Relaxed structures from a DFT study of Al substituting for Cu at the (112)[1-10] symmetric tilt grain boundary in θ-CuAl2

They can include metastable forms and reference structures, such as a clean host or a free molecule. Learned potentials proposed many of the starting structures, and made any amorphous part.

A periodic cell (93 Al and 45 Cu atoms), relaxed in r2SCAN with the first 26 atoms held:
138
Lattice="8.4873 4.8752 0 0 9.7504 0 0 0 24.1337" pbc="T T T"
Cu 2.206 10.492 0.028
Al 5.259 6.214 0.235
Cu 5.397 8.657 0.212
Al 5.373 11.349 0.301
Al 1.018 3.475 0.866
Al 1.043 8.431 1.056
Cu 7.33 7.245 1.544
Cu 3.241 7.186 1.645
Cu 7.439 12.091 1.563
Cu 3.236 2.311 1.651
Al 3.938 4.649 1.85
Al 6.684 4.675 1.794
Al 3.839 9.618 1.832
Al 6.823 9.653 1.849
Cu 1.075 7.252 22.241
Cu 5.279 7.357 22.188
Al 4.603 9.841 22.171
Cu 5.276 12.266 22.185
Cu 1.073 2.346 22.286
Al 7.438 8.477 22.813
Al 7.352 13.242 23.09
Al 3.236 3.047 23.456
Al 3.141 7.976 23.458
Al 8.261 5.855 23.911
Al 8.46 10.733 23.936
Cu 2.489 5.522 24.067
Al 1.085 1.107 2.403
Al 1.127 5.879 2.389
Al 5.322 7.289 3.085
Al 5.345 12.122 3.071
Cu 7.451 6.034 3.737
Al 2.419 3.529 3.814
Cu 3.226 5.999 3.809
Al 2.434 8.4 3.818
Al 8.251 8.42 3.778
Cu 3.216 10.889 3.827
Cu 7.49 10.922 3.795
Al 8.253 13.32 3.763
Al 5.348 4.726 4.451
Al 5.35 9.608 4.456
Al 1.092 1.21 5.211
Al 1.112 6.082 5.215
Cu 7.468 4.831 5.835
Al 3.998 2.367 5.882
Cu 3.225 4.795 5.89
Al 3.997 7.238 5.881
Al 6.708 7.262 5.853
Cu 3.228 9.679 5.887
Cu 7.468 9.697 5.856
Al 6.697 12.151 5.855
Al 1.095 3.549 6.509
Al 1.097 8.427 6.502
Al 5.35 4.893 7.275
Al 5.349 9.753 7.288
Al 8.259 6.107 7.926
Cu 7.473 8.483 7.935
Al 8.271 10.996 7.895
Cu 7.475 13.382 7.935
Cu 3.221 3.595 7.973
Al 2.454 6.052 7.958
Cu 3.224 8.462 7.959
Al 2.443 10.93 7.957
Al 5.351 7.218 8.614
Al 5.361 12.107 8.573
Al 1.088 3.622 9.288
Al 1.101 8.706 9.271
Al 6.691 4.956 9.843
Al 6.757 9.845 9.821
Al 3.893 4.778 10.043
Al 3.939 9.673 9.99
Cu 3.218 2.336 10.086
Cu 3.203 7.267 10.098
Cu 7.406 7.343 10.193
Cu 7.423 12.276 10.203
Al 1.048 6.095 10.53
Al 1.148 1.376 11.006
Al 5.258 11.564 11.3
Al 5.312 6.657 11.399
Al 0.086 3.904 11.829
Al 0.283 8.765 11.81
Cu 6.035 9.149 12.03
Cu 6.323 4.124 12.123
Cu 2.999 5.913 12.166
Al 3.048 3.3 12.315
Al 3.237 8.372 12.311
Al 7.611 11.198 12.735
Al 7.459 6.256 13.032
Cu 1.044 2.566 13.641
Cu 1.191 7.425 13.639
Cu 5.303 7.483 13.729
Al 1.806 9.98 13.839
Al 5.295 12.343 13.754
Al 1.667 5.015 13.932
Al 4.564 5.137 13.897
Al 4.518 9.903 13.978
Al 7.362 8.842 14.439
Al 7.511 13.638 14.472
Al 3.051 2.522 15.218
Al 3.194 7.375 15.187
Al 0.247 1.326 15.839
Cu 1.072 8.615 15.83
Cu 0.965 3.742 15.866
Cu 5.264 3.746 15.869
Al 0.241 6.246 15.859
Al 6.071 6.228 15.898
Cu 5.284 8.627 15.925
Al 6.091 11.068 16.001
Al 3.137 5.045 16.536
Al 3.155 9.912 16.566
Al 7.381 8.542 17.313
Al 7.394 13.419 17.287
Al 1.783 2.491 17.948
Cu 1.02 4.937 17.939
Cu 1.018 9.799 17.924
Cu 5.261 4.94 17.966
Al 1.792 7.367 17.951
Al 4.497 7.38 17.984
Cu 5.258 9.82 18.016
Al 4.478 12.267 17.977
Al 7.386 6.194 18.595
Al 7.389 11.079 18.618
Al 3.139 4.855 19.375
Al 3.131 9.732 19.38
Cu 1.008 1.243 20.017
Al 0.208 3.622 19.996
Cu 1.006 6.12 20.022
Al 0.221 8.506 20.007
Al 6.041 3.686 20.055
Cu 5.263 6.147 20.056
Al 6.037 8.566 20.081
Cu 5.26 11.023 20.082
Al 3.127 2.509 20.698
Al 3.133 7.389 20.691
Al 7.386 5.939 21.378
Al 7.395 10.925 21.409
Al 1.727 4.749 21.914
Al 1.756 9.658 21.927
Al 4.543 4.927 22.081

A periodic cell (93 Al and 45 Cu atoms), relaxed in r2SCAN with the first 26 atoms held:
138
Lattice="8.4873 4.8752 0 0 9.7504 0 0 0 24.1337" pbc="T T T"
Cu 2.206 10.492 0.028
Al 5.259 6.214 0.235
Cu 5.397 8.657 0.212
Al 5.373 11.349 0.301
Al 1.018 3.475 0.866
Al 1.043 8.431 1.056
Cu 7.33 7.245 1.544
Cu 3.241 7.186 1.645
Cu 7.439 12.091 1.563
Cu 3.236 2.311 1.651
Al 3.938 4.649 1.85
Al 6.684 4.675 1.794
Al 3.839 9.618 1.832
Al 6.823 9.653 1.849
Cu 1.075 7.252 22.241
Cu 5.279 7.357 22.188
Al 4.603 9.841 22.171
Cu 5.276 12.266 22.185
Cu 1.073 2.346 22.286
Al 7.438 8.477 22.813
Al 7.352 13.242 23.09
Al 3.236 3.047 23.456
Al 3.141 7.976 23.458
Al 8.261 5.855 23.911
Al 8.46 10.733 23.936
Cu 2.489 5.522 24.067
Al 1.083 1.101 2.403
Al 1.127 5.881 2.385
Al 5.321 7.293 3.081
Al 5.344 12.123 3.07
Cu 7.446 6.037 3.74
Al 2.415 3.528 3.813
Cu 3.222 6.003 3.801
Al 2.434 8.406 3.817
Al 8.248 8.423 3.779
Cu 3.217 10.89 3.833
Cu 7.492 10.928 3.788
Al 8.254 13.326 3.758
Al 5.343 4.729 4.446
Al 5.347 9.611 4.456
Al 1.09 1.213 5.199
Al 1.111 6.089 5.212
Cu 7.459 4.826 5.83
Al 6.679 7.287 5.837
Al 4.005 2.374 5.88
Cu 3.227 4.802 5.879
Al 3.99 7.24 5.878
Cu 3.228 9.676 5.897
Cu 7.464 9.709 5.85
Al 6.699 12.148 5.853
Al 1.093 3.555 6.506
Al 1.098 8.434 6.498
Al 5.351 4.885 7.283
Al 5.356 9.781 7.295
Al 8.244 6.131 7.817
Al 2.455 6.07 7.945
Cu 7.473 8.518 7.943
Al 2.469 10.927 7.943
Al 8.271 11.004 7.898
Cu 7.477 13.369 7.933
Cu 3.215 3.588 7.958
Cu 3.236 8.47 7.979
Al 5.361 7.225 8.609
Al 5.366 12.11 8.634
Al 1.097 3.931 9.287
Al 1.103 8.422 9.271
Al 6.763 4.992 9.83
Al 3.963 4.825 9.939
Al 6.804 9.886 9.879
Al 4.029 9.621 10.009
Cu 3.193 2.389 10.118
Cu 3.226 7.216 10.116
Al 0.933 1.247 10.247
Cu 7.364 7.435 10.22
Cu 7.441 12.281 10.25
Al 1.16 6.258 11.097
Al 5.259 6.646 11.41
Al 5.339 11.542 11.41
Al 0.275 3.835 11.848
Al 0.237 8.901 11.848
Cu 6.181 4.214 12.068
Cu 6.297 9.011 12.094
Al 2.773 10.841 12.127
Al 3.311 3.639 12.293
Al 3.142 8.103 12.387
Al 7.508 6.33 12.939
Al 7.484 11.107 13.061
Cu 1.202 2.494 13.67
Cu 1.075 7.436 13.66
Cu 5.265 7.473 13.729
Cu 5.28 12.342 13.727
Al 1.83 5.095 13.88
Al 4.614 5.131 13.935
Al 4.662 9.923 13.878
Al 1.78 9.828 14.153
Al 7.42 8.692 14.48
Al 7.397 13.637 14.467
Al 3.203 2.475 15.207
Al 3.164 7.382 15.186
Cu 1.058 3.729 15.828
Al 0.215 1.353 15.908
Cu 5.286 3.769 15.893
Al 0.235 6.166 15.854
Al 6.069 6.249 15.919
Cu 0.972 8.536 15.931
Cu 5.28 8.638 15.913
Al 6.059 11.11 15.902
Al 3.155 5.026 16.548
Al 3.154 9.885 16.587
Al 7.401 8.547 17.292
Al 7.367 13.406 17.327
Cu 1.029 4.91 17.934
Al 1.797 2.478 17.954
Cu 5.266 4.953 17.983
Al 1.794 7.342 17.97
Al 4.496 7.387 17.979
Cu 1.02 9.795 17.957
Cu 5.267 9.825 17.993
Al 4.506 12.27 17.975
Al 7.394 6.204 18.605
Al 7.392 11.058 18.61
Al 3.147 4.859 19.38
Al 3.138 9.724 19.39
Cu 1.013 1.242 20.033
Al 0.207 3.615 19.996
Cu 1.006 6.108 20.021
Al 0.221 8.496 20.021
Al 6.048 3.686 20.062
Cu 5.271 6.156 20.061
Al 6.035 8.571 20.079
Cu 5.26 11.019 20.073
Al 3.133 2.507 20.698
Al 3.134 7.386 20.694
Al 7.386 5.934 21.386
Al 7.394 10.926 21.405
Al 1.724 4.746 21.917
Al 1.759 9.656 21.932
Al 4.542 4.927 22.079

A periodic cell (92 Al and 46 Cu atoms), relaxed in r2SCAN with the first 26 atoms held:
138
Lattice="8.4873 4.8752 0 0 9.7504 0 0 0 24.1337" pbc="T T T"
Cu 2.206 10.492 0.028
Al 5.259 6.214 0.235
Cu 5.397 8.657 0.212
Al 5.373 11.349 0.301
Al 1.018 3.475 0.866
Al 1.043 8.431 1.056
Cu 7.33 7.245 1.544
Cu 3.241 7.186 1.645
Cu 7.439 12.091 1.563
Cu 3.236 2.311 1.651
Al 3.938 4.649 1.85
Al 6.684 4.675 1.794
Al 3.839 9.618 1.832
Al 6.823 9.653 1.849
Cu 1.075 7.252 22.241
Cu 5.279 7.357 22.188
Al 4.603 9.841 22.171
Cu 5.276 12.266 22.185
Cu 1.073 2.346 22.286
Al 7.438 8.477 22.813
Al 7.352 13.242 23.09
Al 3.236 3.047 23.456
Al 3.141 7.976 23.458
Al 8.261 5.855 23.911
Al 8.46 10.733 23.936
Cu 2.489 5.522 24.067
Al 1.082 1.102 2.404
Al 1.127 5.885 2.388
Al 5.323 7.304 3.081
Al 5.344 12.133 3.07
Cu 7.445 6.044 3.741
Al 2.421 3.541 3.813
Cu 3.227 6.017 3.799
Al 2.433 8.418 3.818
Al 8.248 8.431 3.778
Cu 3.219 10.902 3.831
Cu 7.489 10.939 3.79
Al 8.251 13.336 3.762
Al 5.347 4.743 4.455
Al 5.345 9.624 4.461
Al 1.089 1.216 5.197
Al 1.112 6.115 5.215
Cu 7.468 4.848 5.845
Al 6.685 7.301 5.843
Al 4.005 2.407 5.881
Cu 3.232 4.837 5.88
Al 3.994 7.268 5.881
Cu 3.217 9.699 5.898
Cu 7.466 9.731 5.853
Al 6.7 12.167 5.856
Al 1.098 3.57 6.442
Al 1.103 8.441 6.513
Al 5.355 4.926 7.299
Al 5.345 9.804 7.296
Al 8.252 6.16 7.853
Cu 7.44 8.565 7.945
Al 2.487 10.978 7.94
Cu 7.48 13.38 7.938
Cu 3.24 3.657 7.978
Al 2.479 6.107 7.979
Cu 3.244 8.499 7.979
Al 8.205 11.002 7.963
Al 5.377 7.269 8.622
Al 5.344 12.14 8.568
Al 1.087 3.968 9.109
Al 1.114 8.365 9.274
Al 6.75 4.991 9.82
Al 3.952 9.734 10.037
Cu 3.08 2.452 10.145
Al 3.908 4.843 10.144
Cu 3.299 7.286 10.141
Cu 7.523 7.402 10.124
Al 6.74 9.777 10.113
Cu 7.44 12.195 10.205
Al 1.025 1.093 10.268
Al 1.236 6.22 11.027
Al 5.267 11.788 11.273
Al 5.4 6.796 11.391
Al 0.986 3.585 11.595
Al 0.09 8.826 11.813
Cu 6.071 4.294 12.039
Cu 7.086 8.509 12.331
Cu 3.414 3.685 12.369
Al 3.141 8.173 12.399
Al 2.958 11.044 12.362
Al 7.5 11.011 12.784
Al 7.396 6.138 13.302
Cu 1.053 7.339 13.587
Al 5.1 9.809 13.552
Cu 5.249 7.422 13.743
Cu 5.252 12.237 13.675
Cu 1.051 2.488 13.751
Al 1.878 5.013 13.844
Al 4.587 5.066 13.936
Al 1.486 9.786 13.969
Al 7.364 13.369 14.461
Al 7.434 8.736 14.679
Al 3.178 2.452 15.16
Al 3.139 7.333 15.156
Al 0.251 6.134 15.848
Cu 1.074 3.703 15.875
Cu 5.277 3.691 15.883
Al 6.028 6.207 15.924
Cu 0.986 8.509 15.892
Cu 5.228 8.629 15.889
Al 6.018 11.045 15.876
Al 0.198 1.318 15.953
Al 3.159 4.984 16.547
Al 3.114 9.871 16.532
Al 7.364 13.374 17.31
Al 7.371 8.523 17.371
Cu 1.008 9.76 17.947
Al 1.806 2.451 17.97
Cu 1.025 4.889 17.957
Cu 5.262 4.919 17.972
Al 1.78 7.321 17.956
Al 4.478 7.364 17.972
Cu 5.243 9.8 17.99
Al 4.505 12.238 17.974
Al 7.386 6.161 18.608
Al 7.382 11.041 18.613
Al 3.147 4.844 19.382
Al 3.128 9.712 19.368
Cu 1.006 1.222 20.032
Al 0.206 3.598 20.014
Cu 1.006 6.1 20.025
Al 0.221 8.483 20.019
Al 6.044 3.67 20.057
Cu 5.264 6.139 20.057
Al 6.023 8.557 20.075
Cu 5.257 11.003 20.074
Al 3.129 2.491 20.699
Al 3.135 7.377 20.695
Al 7.381 5.935 21.386
Al 7.394 10.929 21.407
Al 1.729 4.745 21.918
Al 1.759 9.652 21.931
Al 4.549 4.923 22.082

A periodic cell (92 Al and 46 Cu atoms), relaxed in r2SCAN with the first 26 atoms held:
138
Lattice="8.4873 4.8752 0 0 9.7504 0 0 0 24.1337" pbc="T T T"
Cu 2.206 10.492 0.028
Al 5.259 6.214 0.235
Cu 5.397 8.657 0.212
Al 5.373 11.349 0.301
Al 1.018 3.475 0.866
Al 1.043 8.431 1.056
Cu 7.33 7.245 1.544
Cu 3.241 7.186 1.645
Cu 7.439 12.091 1.563
Cu 3.236 2.311 1.651
Al 3.938 4.649 1.85
Al 6.684 4.675 1.794
Al 3.839 9.618 1.832
Al 6.823 9.653 1.849
Cu 1.075 7.252 22.241
Cu 5.279 7.357 22.188
Al 4.603 9.841 22.171
Cu 5.276 12.266 22.185
Cu 1.073 2.346 22.286
Al 7.438 8.477 22.813
Al 7.352 13.242 23.09
Al 3.236 3.047 23.456
Al 3.141 7.976 23.458
Al 8.261 5.855 23.911
Al 8.46 10.733 23.936
Cu 2.489 5.522 24.067
Al 1.086 1.109 2.408
Al 1.129 5.882 2.395
Al 5.322 7.294 3.088
Al 5.345 12.127 3.076
Cu 7.451 6.04 3.743
Al 2.421 3.535 3.827
Cu 3.23 6.004 3.817
Al 2.438 8.406 3.827
Al 8.25 8.427 3.786
Cu 3.22 10.895 3.835
Cu 7.488 10.928 3.798
Al 8.254 13.327 3.77
Al 5.349 4.732 4.461
Al 5.349 9.611 4.467
Al 1.093 1.225 5.219
Al 1.114 6.095 5.224
Cu 7.472 4.844 5.845
Al 3.995 2.379 5.903
Cu 3.226 4.81 5.91
Al 3.993 7.251 5.9
Al 6.71 7.278 5.864
Cu 3.227 9.693 5.904
Cu 7.469 9.715 5.868
Al 6.701 12.162 5.869
Al 1.1 3.566 6.532
Al 1.1 8.44 6.521
Al 5.355 4.907 7.289
Al 5.349 9.782 7.306
Al 8.267 6.13 7.931
Cu 7.48 8.515 7.948
Al 8.279 11.017 7.926
Cu 7.478 13.396 7.946
Cu 3.225 3.621 8.003
Al 2.454 6.07 7.997
Cu 3.224 8.483 7.984
Al 2.447 10.954 7.985
Al 5.353 7.238 8.62
Al 5.355 12.128 8.623
Al 1.089 3.702 9.333
Al 1.099 8.695 9.306
Al 6.756 9.881 9.842
Al 6.721 4.973 9.852
Al 3.946 9.707 10.009
Cu 3.211 2.365 10.118
Al 3.88 4.794 10.1
Cu 3.206 7.277 10.122
Cu 7.411 7.374 10.177
Cu 7.412 12.283 10.22
Al 1.048 6.153 10.741
Al 1.138 1.394 11.028
Al 5.342 6.657 11.394
Al 5.248 11.587 11.394
Al 0.231 8.779 11.839
Al 0.025 3.902 11.866
Cu 5.995 9.116 12.004
Cu 6.286 4.138 12.099
Cu 3.086 5.974 12.274
Al 3.23 8.419 12.304
Al 3.112 3.284 12.368
Al 7.47 11.163 12.925
Al 7.444 6.206 13.111
Cu 1.046 2.544 13.63
Cu 1.156 7.39 13.61
Cu 5.249 7.45 13.714
Cu 5.249 12.326 13.72
Al 1.659 4.983 13.911
Al 4.643 5.019 13.899
Al 1.802 9.961 13.859
Al 4.545 9.987 13.92
Al 7.355 8.753 14.461
Al 7.399 13.524 14.474
Al 3.14 2.51 15.144
Al 3.165 7.341 15.155
Al 0.231 1.306 15.834
Cu 1.034 8.593 15.807
Cu 0.996 3.704 15.862
Cu 5.265 3.741 15.903
Al 0.236 6.206 15.851
Al 6.045 6.228 15.896
Cu 5.256 8.631 15.886
Al 6.062 11.1 15.895
Al 3.136 5.022 16.532
Al 3.136 9.901 16.528
Al 7.371 8.537 17.291
Al 7.391 13.408 17.287
Al 1.784 2.469 17.935
Cu 1.017 4.914 17.933
Al 1.777 7.352 17.929
Cu 1.013 9.786 17.911
Cu 5.257 4.94 17.973
Al 4.489 7.383 17.968
Cu 5.258 9.825 17.978
Al 4.487 12.255 17.971
Al 7.385 6.19 18.589
Al 7.387 11.064 18.597
Al 3.137 4.851 19.371
Al 3.13 9.729 19.356
Cu 1.006 1.233 20.012
Al 0.205 3.612 19.992
Cu 1.006 6.113 20.014
Al 0.219 8.498 19.997
Al 6.04 3.682 20.053
Cu 5.261 6.151 20.053
Al 6.03 8.566 20.066
Cu 5.261 11.013 20.071
Al 3.127 2.501 20.69
Al 3.132 7.391 20.684
Al 7.386 5.94 21.377
Al 7.397 10.926 21.401
Al 1.727 4.747 21.911
Al 1.756 9.656 21.922
Al 4.545 4.927 22.079

A slab (93 Al and 45 Cu atoms), relaxed in r2SCAN with the first 26 atoms held:
138
Lattice="8.4873 4.8752 0 0 9.7504 0 0 0 36.73" pbc="T T F"
Al 4.653 9.861 16.33
Cu 5.326 12.283 16.344
Cu 1.134 2.365 16.442
Cu 1.128 7.278 16.404
Cu 5.34 7.372 16.353
Al 7.498 8.501 16.944
Al 7.402 13.268 17.236
Al 3.289 3.054 17.622
Al 3.202 7.982 17.62
Al 0.022 5.878 18.091
Al 8.321 5.877 18.073
Cu 2.542 5.522 18.235
Cu 2.274 10.495 18.33
Al 5.314 6.227 18.544
Cu 5.461 8.673 18.502
Al 5.428 11.358 18.605
Al 1.071 3.484 19.176
Al 1.094 8.432 19.334
Cu 7.394 7.242 19.864
Cu 7.496 12.094 19.878
Cu 3.29 2.313 19.969
Cu 3.291 7.186 19.957
Al 6.75 4.679 20.083
Al 3.899 9.619 20.14
Al 6.899 9.654 20.135
Al 3.986 4.658 20.159
Al 3.207 8.314 6.542
Al 3.202 3.48 6.976
Cu 3.2 6.042 7.178
Al 7.557 6.23 7.542
Al 7.325 11.101 7.539
Al 1.129 4.962 7.659
Al 5.261 4.968 7.69
Cu 1.135 7.435 7.792
Cu 5.271 7.442 7.806
Cu 1.139 2.538 7.92
Cu 5.266 12.293 7.932
Al 1.752 9.944 7.955
Al 4.641 9.948 7.977
Al 7.392 8.647 8.604
Al 7.493 13.518 8.595
Al 3.205 7.393 9.349
Al 3.205 2.399 9.471
Cu 1.095 3.789 10.005
Cu 5.313 3.795 10.024
Al 0.335 6.221 10.022
Al 6.065 6.237 10.045
Cu 1.069 8.615 10.009
Cu 5.327 8.626 10.04
Al 0.317 1.347 10.062
Al 6.085 11.109 10.081
Al 3.202 5.056 10.683
Al 3.196 9.831 10.71
Al 7.441 8.579 11.436
Al 7.439 13.453 11.434
Al 1.84 2.514 12.097
Cu 1.075 4.947 12.103
Cu 5.318 4.961 12.13
Al 1.843 7.389 12.088
Al 4.542 7.404 12.112
Cu 1.065 9.821 12.104
Cu 5.323 9.841 12.147
Al 4.559 12.284 12.119
Al 7.44 6.228 12.747
Al 7.44 11.1 12.752
Al 3.196 4.884 13.523
Al 3.191 9.729 13.518
Cu 1.066 1.268 14.181
Al 0.256 3.646 14.15
Al 6.098 3.705 14.21
Cu 1.058 6.145 14.175
Cu 5.324 6.173 14.213
Al 0.271 8.528 14.164
Al 6.085 8.586 14.226
Cu 5.314 11.037 14.231
Al 3.187 2.527 14.851
Al 3.192 7.407 14.861
Al 7.441 5.951 15.543
Al 7.451 10.951 15.559
Al 1.779 4.774 16.071
Al 1.817 9.681 16.084
Al 4.596 4.947 16.239
Al 1.143 1.105 20.709
Al 1.181 5.895 20.694
Al 5.376 7.291 21.395
Al 5.404 12.115 21.388
Cu 7.508 6.04 22.044
Al 2.461 3.541 22.127
Cu 3.273 6.019 22.128
Al 2.485 8.419 22.131
Al 8.296 8.425 22.102
Cu 7.549 10.919 22.104
Al 8.309 13.322 22.073
Cu 3.27 10.901 22.157
Al 5.397 4.733 22.713
Al 5.403 9.603 22.753
Al 1.135 1.229 23.543
Al 1.149 6.104 23.552
Cu 7.526 4.827 24.131
Al 4.021 2.396 24.235
Cu 3.24 4.81 24.2
Al 4.003 7.269 24.227
Al 6.756 7.261 24.183
Cu 3.255 9.693 24.219
Cu 7.529 9.689 24.187
Al 6.758 12.131 24.168
Al 1.139 3.559 24.913
Al 1.139 8.453 24.906
Al 5.368 4.912 25.431
Al 5.371 9.787 25.515
Cu 7.504 13.346 26.24
Cu 3.264 3.644 26.342
Al 2.515 6.09 26.332
Al 8.349 6.06 26.254
Cu 7.499 8.43 26.319
Cu 3.217 8.51 26.344
Al 2.541 10.982 26.331
Al 8.336 10.972 26.264
Al 5.281 7.285 26.915
Al 5.332 12.17 26.962
Al 1.13 3.628 27.739
Al 6.34 4.993 27.822
Al 1.047 8.518 27.794
Al 6.467 9.93 27.916
Al 3.522 9.687 28.539
Cu 3.307 2.386 28.584
Al 3.414 4.827 28.605
Cu 3.262 7.261 28.579
Cu 7.347 12.246 28.598
Al 7.366 7.395 28.8
Al 1.002 6.067 28.936
Al 1.155 1.192 28.975
Cu 5.344 3.752 29.642
Cu 5.397 8.618 29.701
Al 5.198 6.217 30.015
Al 5.222 11.151 30.001
Al 7.619 4.713 30.117
Al 7.525 9.88 30.394

A slab (93 Al and 45 Cu atoms), relaxed in r2SCAN with the first 26 atoms held:
138
Lattice="8.4873 4.8752 0 0 9.7504 0 0 0 36.73" pbc="T T F"
Al 4.653 9.861 16.33
Cu 5.326 12.283 16.344
Cu 1.134 2.365 16.442
Cu 1.128 7.278 16.404
Cu 5.34 7.372 16.353
Al 7.498 8.501 16.944
Al 7.402 13.268 17.236
Al 3.289 3.054 17.622
Al 3.202 7.982 17.62
Al 0.022 5.878 18.091
Al 8.321 5.877 18.073
Cu 2.542 5.522 18.235
Cu 2.274 10.495 18.33
Al 5.314 6.227 18.544
Cu 5.461 8.673 18.502
Al 5.428 11.358 18.605
Al 1.071 3.484 19.176
Al 1.094 8.432 19.334
Cu 7.394 7.242 19.864
Cu 7.496 12.094 19.878
Cu 3.29 2.313 19.969
Cu 3.291 7.186 19.957
Al 6.75 4.679 20.083
Al 3.899 9.619 20.14
Al 6.899 9.654 20.135
Al 3.986 4.658 20.159
Al 3.387 8.385 6.378
Al 3.184 3.481 6.947
Cu 3.161 6.105 7.161
Al 7.559 6.19 7.542
Al 1.146 7.539 7.536
Al 7.275 11.076 7.532
Al 1.112 4.924 7.668
Al 5.214 4.981 7.704
Cu 5.295 7.432 7.803
Cu 1.125 2.536 7.908
Cu 5.238 12.303 7.936
Al 4.726 9.927 7.989
Al 1.965 10.053 7.974
Al 7.398 8.61 8.614
Al 7.416 13.521 8.639
Al 3.265 7.414 9.345
Al 3.205 2.43 9.49
Cu 1.088 8.594 9.926
Al 0.327 1.327 10.037
Cu 1.099 3.787 10.003
Cu 5.287 3.798 10.04
Al 0.331 6.212 10.029
Al 6.073 6.235 10.052
Cu 5.354 8.638 10.055
Al 6.083 11.131 10.106
Al 3.198 5.083 10.681
Al 3.201 9.829 10.706
Al 7.451 8.58 11.441
Al 7.451 13.452 11.427
Al 1.824 2.509 12.093
Cu 1.081 4.953 12.097
Cu 5.319 4.965 12.136
Al 1.845 7.396 12.075
Al 4.546 7.409 12.125
Cu 1.067 9.809 12.079
Al 4.542 12.291 12.138
Cu 5.322 9.843 12.158
Al 7.446 6.225 12.738
Al 7.444 11.103 12.748
Al 3.197 4.887 13.528
Al 3.185 9.724 13.514
Cu 1.066 1.263 14.172
Al 0.261 3.647 14.152
Al 6.101 3.709 14.217
Cu 1.06 6.148 14.173
Cu 5.328 6.175 14.216
Al 0.276 8.528 14.155
Al 6.091 8.589 14.234
Cu 5.317 11.04 14.231
Al 3.186 2.528 14.846
Al 3.193 7.406 14.862
Al 7.447 5.954 15.539
Al 7.455 10.953 15.557
Al 1.786 4.776 16.068
Al 1.817 9.681 16.083
Al 4.601 4.947 16.243
Al 1.144 1.104 20.708
Al 1.186 5.895 20.693
Al 5.376 7.29 21.395
Al 5.402 12.125 21.387
Cu 7.509 6.039 22.041
Al 2.465 3.542 22.136
Cu 3.275 6.016 22.137
Al 2.488 8.416 22.136
Al 8.301 8.425 22.088
Cu 7.551 10.931 22.09
Al 8.312 13.329 22.07
Cu 3.271 10.902 22.159
Al 5.394 4.736 22.741
Al 5.396 9.607 22.74
Al 1.135 1.231 23.541
Al 1.154 6.109 23.55
Cu 7.523 4.837 24.133
Al 6.739 7.264 24.149
Cu 7.525 9.708 24.149
Al 6.74 12.142 24.15
Cu 3.243 4.812 24.217
Cu 3.243 9.691 24.222
Al 4.001 2.394 24.257
Al 4.001 7.268 24.253
Al 1.144 3.571 24.908
Al 1.145 8.451 24.907
Al 5.358 4.92 25.488
Al 5.358 9.795 25.487
Al 8.348 6.107 26.235
Cu 7.5 8.462 26.219
Al 8.344 10.982 26.244
Cu 7.502 13.341 26.21
Cu 3.227 3.639 26.36
Al 2.526 6.095 26.351
Cu 3.232 8.514 26.361
Al 2.531 10.968 26.356
Al 5.307 7.293 26.992
Al 5.307 12.174 26.991
Al 1.039 3.646 27.783
Al 6.477 5.004 27.849
Al 1.039 8.518 27.778
Al 6.466 9.878 27.851
Cu 7.355 7.357 28.541
Cu 7.355 12.23 28.537
Cu 3.257 2.389 28.595
Al 3.434 4.829 28.608
Cu 3.255 7.264 28.593
Al 3.428 9.702 28.619
Al 1.003 1.219 28.952
Al 1.005 6.096 28.956
Cu 5.362 3.726 29.607
Cu 5.361 8.602 29.613
Al 5.338 6.231 29.933
Al 5.337 11.107 29.939
Al 7.638 4.586 30.192
Al 7.634 9.474 30.194
